Relaxed surfaces of AlInLi2 (F-43m)

Miller indices refer to the conventional cell with roughly a = 6.5 Å. A slab's termination, or an adsorbate's site, needn't be the most stable one. Unless it was free, the lattice is the bulk crystal's, which may come from another functional.

A (110) slab (7 Al, 7 In and 14 Li atoms), relaxed in r2SCAN:
28
Lattice="4.6438 0 0 0 6.5674 0 0 0 28.2715" pbc="T T F"
Li 0 3.179 6.914
Li 2.322 5.035 6.92
In 2.322 1.61 7.067
Al 0 0.092 7.199
Li 2.322 0.008 9.437
Al 2.322 3.261 9.407
In 0 4.899 9.418
Li 0 1.678 9.494
In 2.322 1.64 11.797
Li 0 3.287 11.797
Li 2.322 4.909 11.763
Al 0 6.547 11.797
Li 0 1.622 14.136
Al 2.322 3.264 14.136
In 0 4.924 14.136
Li 2.322 6.558 14.136
In 2.322 1.64 16.474
Li 0 3.287 16.474
Li 2.322 4.909 16.509
Al 0 6.547 16.474
Li 2.322 0.008 18.834
Li 0 1.678 18.778
Al 2.322 3.261 18.864
In 0 4.899 18.854
Al 0 0.092 21.073
In 2.322 1.61 21.204
Li 0 3.179 21.357
Li 2.322 5.035 21.352

A (111) slab (4 Al, 4 In and 8 Li atoms), relaxed in r2SCAN with the first 6 atoms held:
16
Lattice="4.6438 0 0 -2.3219 4.0217 0 0 0 28.5587" pbc="T T F"
In 0 0 11.91
Al 0 2.681 12.857
Li 2.322 1.341 13.805
Li 0 0 14.753
In 0 2.681 15.701
Al 2.322 1.341 16.649
Li 0 2.681 7.03
In 2.322 1.341 8.09
Al 0 0 8.904
Li 0 2.681 9.921
Li 2.322 1.341 10.964
Li 0 0 17.592
Li 0 2.681 18.614
In 2.322 1.341 19.664
Al 0 0 20.442
Li 0 2.681 21.503

A (331) slab (7 Al, 7 In and 14 Li atoms), relaxed in r2SCAN with the first 10 atoms held:
28
Lattice="4.6438 0 0 2.3219 10.121 0 0 0 24.5099" pbc="T T F"
In 2.322 9.056 10.56
Al 4.644 7.458 10.937
Li 2.322 5.86 11.313
Li 4.644 4.261 11.69
In 2.322 2.663 12.067
Al 4.644 1.065 12.443
Li 4.644 9.588 12.82
Li 2.322 7.99 13.197
In 4.644 6.392 13.573
Al 2.322 4.794 13.95
Li 4.644 3.163 7.166
In 2.322 1.486 7.643
Al 4.644 0.031 7.924
Li 4.644 8.598 8.046
Li 2.322 6.927 8.433
In 4.644 5.421 9.014
Al 2.322 3.833 9.232
Li 4.644 2.199 9.804
Li 2.322 0.499 10.258
Li 4.644 3.251 14.225
Li 2.322 1.566 14.707
In 2.322 10.023 15.305
Al 4.644 8.44 15.484
Li 2.322 6.958 16.091
Li 4.644 5.299 16.425
In 2.322 3.761 16.639
Al 4.644 2.292 16.791
Li 2.322 0.617 17.326

A (210) slab (14 Al, 14 In and 28 Li atoms), relaxed in r2SCAN:
56
Lattice="6.5674 0 0 0 14.6851 0 0 0 24.6195" pbc="T T F"
Li 3.519 0.334 7.201
Al 6.409 0.038 7.474
Li 4.87 5.474 7.688
Li 1.594 12.464 7.729
In 4.955 12.482 7.793
In 1.597 4.992 7.947
Li 3.41 10.16 8.131
Li 6.326 2.781 8.18
Al 6.515 10.228 8.48
Al 3.372 2.995 8.688
Li 1.653 7.934 8.974
In 4.919 8.032 9.281
In 1.642 0.838 9.405
Li 4.882 0.841 9.639
Al 3.314 13.232 9.999
Li 3.338 5.827 10.125
Al 0.004 5.889 10.085
Li 6.557 13.212 10.096
In 1.679 10.966 10.607
Li 4.883 10.934 10.679
Li 1.567 3.677 10.809
In 5.016 3.651 10.894
Li 0.056 8.793 11.468
Al 3.284 8.782 11.514
Al 0.044 1.472 11.741
Li 3.238 1.579 11.729
In 1.659 6.608 12.31
Li 4.962 6.608 12.31
Li 1.708 13.951 12.31
In 4.878 13.951 12.31
Li 3.238 11.638 12.891
Al 0.044 11.745 12.879
Al 3.284 4.434 13.105
Li 0.056 4.423 13.151
In 5.016 9.566 13.726
Li 1.567 9.54 13.811
Li 4.883 2.282 13.94
In 1.679 2.251 14.012
Li 6.557 0.005 14.524
Al 0.004 7.328 14.535
Li 3.338 7.389 14.495
Al 3.314 14.67 14.621
Li 4.882 12.375 14.98
In 1.642 12.378 15.215
In 4.919 5.185 15.338
Li 1.653 5.282 15.645
Al 3.372 10.221 15.932
Al 6.515 2.989 16.14
Li 6.326 10.435 16.439
Li 3.41 3.057 16.489
In 1.597 8.225 16.672
In 4.955 0.734 16.826
Li 1.594 0.753 16.891
Li 4.87 7.743 16.931
Al 6.409 13.179 17.145
Li 3.519 12.882 17.418
